Relaxed crystal structures

Ba2ErBiO6 (C2/m), relaxed in HSE06:
{"group": "C2/m", "cell": {"a": 10.433, "b": 6.028, "c": 6.052, "beta": 125.36}, "sites": [["Ba", "4i", 0.2495, 0, 0.7469], ["Er", "2a", 0, 0, 0], ["Bi", "2d", 0, 0.5, 0.5], ["O", "4i", 0.2574, 0, 0.2078], ["O", "8j", 0.0261, 0.2564, 0.2838]]}
